Relaxed structures from a DFT study of the etch step (*Si)SiH3 + H2O(g) → *SiH + SiH3(OH)(g) (H2O breaking the last Si-Si back bond) on Si(111), with one H on each top Si atom

They can include metastable forms and reference structures, such as a clean host or a free molecule. Learned potentials proposed many of the starting structures, and made any amorphous part.

A slab (H20Si55), relaxed in r2SCAN+rVV10 with the first 27 atoms held:
75
Lattice="11.531 0 0 -5.7655 9.9861 0 0 0 25" pbc="T T F"
H 1.922 1.11 6
H 5.765 1.11 6
H 9.609 1.11 6
H 0 4.438 6
H 3.844 4.438 6
H 7.687 4.438 6
H -1.922 7.767 6
H 1.922 7.767 6
H 5.766 7.767 6
Si 1.922 1.11 7.496
Si 5.765 1.11 7.496
Si 9.609 1.11 7.496
Si 0 4.438 7.496
Si 3.844 4.438 7.496
Si 7.687 4.438 7.496
Si -1.922 7.767 7.496
Si 1.922 7.767 7.496
Si 5.766 7.767 7.496
Si 0 0 8.28
Si 3.844 0 8.28
Si 7.687 0 8.28
Si -1.922 3.329 8.28
Si 1.922 3.329 8.28
Si 5.766 3.329 8.28
Si -3.844 6.657 8.28
Si 0 6.657 8.28
Si 3.844 6.657 8.28
Si -0.001 0 10.63
Si 3.844 0 10.628
Si 7.688 0.001 10.63
Si -1.921 3.328 10.63
Si 1.922 3.329 10.63
Si 5.766 3.329 10.63
Si -3.843 6.658 10.629
Si 0 6.657 10.628
Si 3.844 6.658 10.63
Si 0.001 2.219 11.417
Si 3.844 2.218 11.416
Si 7.688 2.219 11.418
Si -1.921 5.548 11.414
Si 1.922 5.549 11.416
Si 5.767 5.548 11.417
Si -3.843 8.877 11.414
Si 0.001 8.876 11.413
Si 3.844 8.877 11.418
Si 0.001 2.219 13.769
Si 3.845 2.222 13.769
Si 7.688 2.219 13.77
Si -1.92 5.548 13.765
Si 1.925 5.547 13.767
Si 5.764 5.546 13.769
Si -3.843 8.876 13.765
Si 0 8.876 13.764
Si 3.844 8.876 13.771
Si 1.923 1.108 14.53
Si 5.767 1.108 14.529
Si 9.611 1.11 14.532
Si 0.001 4.438 14.53
Si 3.844 4.439 14.545
Si 7.69 4.439 14.531
Si -1.92 7.767 14.528
Si 1.92 7.767 14.53
Si 5.768 7.767 14.53
H 1.919 1.1 16.026
H 5.77 1.096 16.025
H 9.611 1.111 16.028
H -0.007 4.44 16.025
H 7.699 4.44 16.027
H -1.919 7.767 16.025
H 1.913 7.773 16.025
H 5.776 7.773 16.025
Si 3.854 4.439 16.885
H 2.658 3.727 17.404
H 5.073 3.755 17.39
H 3.84 5.833 17.399

A slab (H20Si55), relaxed in r2SCAN+rVV10 with the first 27 atoms held:
75
Lattice="11.531 0 0 -5.7655 9.9861 0 0 0 25" pbc="T T F"
H 1.922 1.11 6
H 5.765 1.11 6
H 9.609 1.11 6
H 0 4.438 6
H 3.844 4.438 6
H 7.687 4.438 6
H -1.922 7.767 6
H 1.922 7.767 6
H 5.766 7.767 6
Si 1.922 1.11 7.496
Si 5.765 1.11 7.496
Si 9.609 1.11 7.496
Si 0 4.438 7.496
Si 3.844 4.438 7.496
Si 7.687 4.438 7.496
Si -1.922 7.767 7.496
Si 1.922 7.767 7.496
Si 5.766 7.767 7.496
Si 0 0 8.28
Si 3.844 0 8.28
Si 7.687 0 8.28
Si -1.922 3.329 8.28
Si 1.922 3.329 8.28
Si 5.766 3.329 8.28
Si -3.844 6.657 8.28
Si 0 6.657 8.28
Si 3.844 6.657 8.28
Si 0.001 0 10.63
Si 3.844 -0.001 10.629
Si 7.688 -0.001 10.629
Si -1.922 3.328 10.63
Si 1.923 3.328 10.629
Si 5.766 3.328 10.629
Si -3.843 6.657 10.629
Si 0 6.657 10.629
Si 3.844 6.657 10.629
Si 0.001 2.218 11.416
Si 3.845 2.217 11.416
Si 7.688 2.218 11.416
Si -1.921 5.547 11.416
Si 1.922 5.547 11.415
Si 5.767 5.548 11.415
Si -3.842 8.876 11.416
Si 0.001 8.875 11.416
Si 3.845 8.875 11.416
Si 0.001 2.218 13.767
Si 3.845 2.222 13.767
Si 7.688 2.218 13.767
Si -1.921 5.547 13.768
Si 1.926 5.545 13.766
Si 5.763 5.545 13.767
Si -3.842 8.876 13.768
Si 0.001 8.875 13.767
Si 3.845 8.875 13.767
Si 1.924 1.11 14.529
Si 5.767 1.108 14.529
Si 9.611 1.108 14.53
Si 0.002 4.437 14.529
Si 3.845 4.437 14.549
Si 7.687 4.436 14.53
Si -1.92 7.766 14.531
Si 1.924 7.764 14.529
Si 5.767 7.765 14.529
H 1.922 1.113 16.026
H 5.773 1.104 16.025
H 9.611 1.109 16.025
H -0.003 4.433 16.025
H 7.686 4.433 16.026
H -1.92 7.766 16.026
H 1.927 7.764 16.026
H 5.768 7.77 16.025
Si 3.848 4.437 16.9
H 4.093 3.065 17.414
H 2.537 4.911 17.417
H 4.914 5.335 17.414

A slab (H20Si55), relaxed in r2SCAN+rVV10 with the first 27 atoms held:
75
Lattice="11.531 0 0 -5.7655 9.9861 0 0 0 27.5" pbc="T T F"
H 1.922 1.11 6
H 5.765 1.11 6
H 9.609 1.11 6
H 0 4.438 6
H 3.844 4.438 6
H 7.687 4.438 6
H -1.922 7.767 6
H 1.922 7.767 6
H 5.766 7.767 6
Si 1.922 1.11 7.496
Si 5.765 1.11 7.496
Si 9.609 1.11 7.496
Si 0 4.438 7.496
Si 3.844 4.438 7.496
Si 7.687 4.438 7.496
Si -1.922 7.767 7.496
Si 1.922 7.767 7.496
Si 5.766 7.767 7.496
Si 0 0 8.28
Si 3.844 0 8.28
Si 7.687 0 8.28
Si -1.922 3.329 8.28
Si 1.922 3.329 8.28
Si 5.766 3.329 8.28
Si -3.844 6.657 8.28
Si 0 6.657 8.28
Si 3.844 6.657 8.28
Si 0 0 10.63
Si 3.844 0 10.628
Si 7.688 0 10.63
Si -1.922 3.328 10.63
Si 1.922 3.329 10.63
Si 5.766 3.329 10.63
Si -3.843 6.657 10.629
Si 0 6.657 10.628
Si 3.844 6.657 10.63
Si 0.001 2.219 11.418
Si 3.844 2.218 11.416
Si 7.688 2.219 11.418
Si -1.921 5.548 11.414
Si 1.922 5.548 11.416
Si 5.767 5.548 11.416
Si -3.843 8.876 11.414
Si 0.001 8.876 11.414
Si 3.844 8.876 11.418
Si 0.001 2.219 13.77
Si 3.845 2.221 13.767
Si 7.688 2.219 13.77
Si -1.921 5.548 13.765
Si 1.924 5.547 13.767
Si 5.765 5.546 13.767
Si -3.842 8.876 13.765
Si 0 8.876 13.764
Si 3.845 8.876 13.771
Si 1.924 1.108 14.53
Si 5.766 1.108 14.53
Si 9.61 1.109 14.532
Si 0.001 4.439 14.53
Si 3.845 4.438 14.543
Si 7.689 4.439 14.53
Si -1.92 7.766 14.528
Si 1.922 7.766 14.53
Si 5.768 7.766 14.53
H 1.923 1.101 16.025
H 5.768 1.1 16.026
H 9.61 1.11 16.028
H -0.004 4.442 16.026
H 7.697 4.441 16.026
H -1.92 7.766 16.024
H 1.915 7.77 16.025
H 5.775 7.769 16.026
Si 3.853 4.437 16.884
H 2.659 3.721 17.402
H 5.075 3.758 17.388
H 3.835 5.832 17.397

A slab (H22OSi55), relaxed in r2SCAN+rVV10 with the first 27 atoms held:
78
Lattice="11.531 0 0 -5.7655 9.9861 0 0 0 27.5" pbc="T T F"
H 1.922 1.11 6
H 5.765 1.11 6
H 9.609 1.11 6
H 0 4.438 6
H 3.844 4.438 6
H 7.687 4.438 6
H -1.922 7.767 6
H 1.922 7.767 6
H 5.766 7.767 6
Si 1.922 1.11 7.496
Si 5.765 1.11 7.496
Si 9.609 1.11 7.496
Si 0 4.438 7.496
Si 3.844 4.438 7.496
Si 7.687 4.438 7.496
Si -1.922 7.767 7.496
Si 1.922 7.767 7.496
Si 5.766 7.767 7.496
Si 0 0 8.28
Si 3.844 0 8.28
Si 7.687 0 8.28
Si -1.922 3.329 8.28
Si 1.922 3.329 8.28
Si 5.766 3.329 8.28
Si -3.844 6.657 8.28
Si 0 6.657 8.28
Si 3.844 6.657 8.28
Si 0 0 10.63
Si 7.689 -0.001 10.63
Si -1.921 3.328 10.63
Si 1.921 3.329 10.63
Si 5.766 3.329 10.629
Si -3.843 6.657 10.629
Si 0 6.656 10.629
Si 3.844 6.657 10.63
Si -1.922 9.984 10.628
Si 0.001 2.218 11.419
Si 3.844 2.217 11.412
Si 7.689 2.219 11.416
Si -1.921 5.547 11.416
Si 1.923 5.547 11.418
Si 5.767 5.548 11.416
Si -3.843 8.875 11.415
Si 0.001 8.875 11.413
Si 3.845 8.875 11.419
Si 0.001 2.218 13.772
Si 3.839 2.221 13.762
Si 7.693 2.22 13.767
Si -1.92 5.547 13.767
Si 1.923 5.546 13.77
Si 5.765 5.546 13.767
Si -3.842 8.874 13.765
Si 0 8.87 13.763
Si 3.845 8.875 13.771
Si 1.923 1.106 14.532
Si 5.766 1.108 14.507
Si 9.611 1.107 14.536
Si 0.001 4.437 14.533
Si 3.846 4.436 14.542
Si 7.689 4.439 14.532
Si -1.922 7.766 14.531
Si 1.923 7.766 14.534
Si 5.768 7.765 14.532
H 1.929 1.101 16.027
H 5.765 1.105 16.004
H 9.606 1.108 16.031
H -0.005 4.441 16.028
H 7.695 4.438 16.027
H -1.919 7.768 16.026
H 1.916 7.769 16.029
H 5.775 7.769 16.027
Si 3.868 4.412 16.883
H 2.676 3.701 17.412
H 5.089 3.702 17.356
H 3.891 5.796 17.422
H 5.728 1.035 17.983
O 5.778 1.113 18.94
H 5.568 2.034 19.11

A slab (H22OSi55), relaxed in r2SCAN+rVV10 with the first 27 atoms held:
78
Lattice="11.531 0 0 -5.7655 9.9861 0 0 0 27.5" pbc="T T F"
H 1.922 1.11 6
H 5.765 1.11 6
H 9.609 1.11 6
H 0 4.438 6
H 3.844 4.438 6
H 7.687 4.438 6
H -1.922 7.767 6
H 1.922 7.767 6
H 5.766 7.767 6
Si 1.922 1.11 7.496
Si 5.765 1.11 7.496
Si 9.609 1.11 7.496
Si 0 4.438 7.496
Si 3.844 4.438 7.496
Si 7.687 4.438 7.496
Si -1.922 7.767 7.496
Si 1.922 7.767 7.496
Si 5.766 7.767 7.496
Si 0 0 8.28
Si 3.844 0 8.28
Si 7.687 0 8.28
Si -1.922 3.329 8.28
Si 1.922 3.329 8.28
Si 5.766 3.329 8.28
Si -3.844 6.657 8.28
Si 0 6.657 8.28
Si 3.844 6.657 8.28
Si 7.688 0 10.63
Si 11.53 0 10.629
Si -1.922 3.331 10.628
Si 1.924 3.328 10.63
Si 5.764 3.327 10.631
Si 0.001 6.658 10.629
Si 3.844 6.657 10.63
Si 7.686 6.656 10.629
Si -1.921 9.985 10.629
Si -0.001 2.221 11.411
Si 3.844 2.215 11.421
Si 7.689 2.221 11.414
Si -1.921 5.55 11.416
Si 1.922 5.547 11.418
Si 5.766 5.546 11.419
Si -3.843 8.875 11.412
Si 0.001 8.876 11.415
Si 3.844 8.875 11.419
Si -0.005 2.222 13.759
Si 3.85 2.216 13.775
Si 7.689 2.22 13.763
Si -1.921 5.549 13.769
Si 1.927 5.545 13.77
Si 5.764 5.543 13.772
Si -3.847 8.874 13.762
Si 0.005 8.882 13.765
Si 3.843 8.876 13.771
Si 1.916 1.11 14.516
Si 5.776 1.111 14.54
Si 9.61 1.11 14.529
Si 0.002 4.438 14.529
Si 3.844 4.433 14.549
Si 7.69 4.437 14.533
Si -1.918 7.772 14.522
Si 1.922 7.765 14.533
Si 5.766 7.764 14.531
H 1.871 1.097 16.012
H 5.796 1.107 16.031
H 9.613 1.115 16.024
H -0.002 4.434 16.025
H 7.698 4.437 16.028
H -1.923 7.774 16.021
H 1.915 7.774 16.029
H 5.775 7.77 16.027
Si 3.839 4.382 16.89
H 2.726 3.515 17.361
H 5.123 3.836 17.395
H 3.632 5.748 17.439
H -1.993 9.81 17.544
O 3.957 0.679 17.944
H 3.124 1.154 17.877
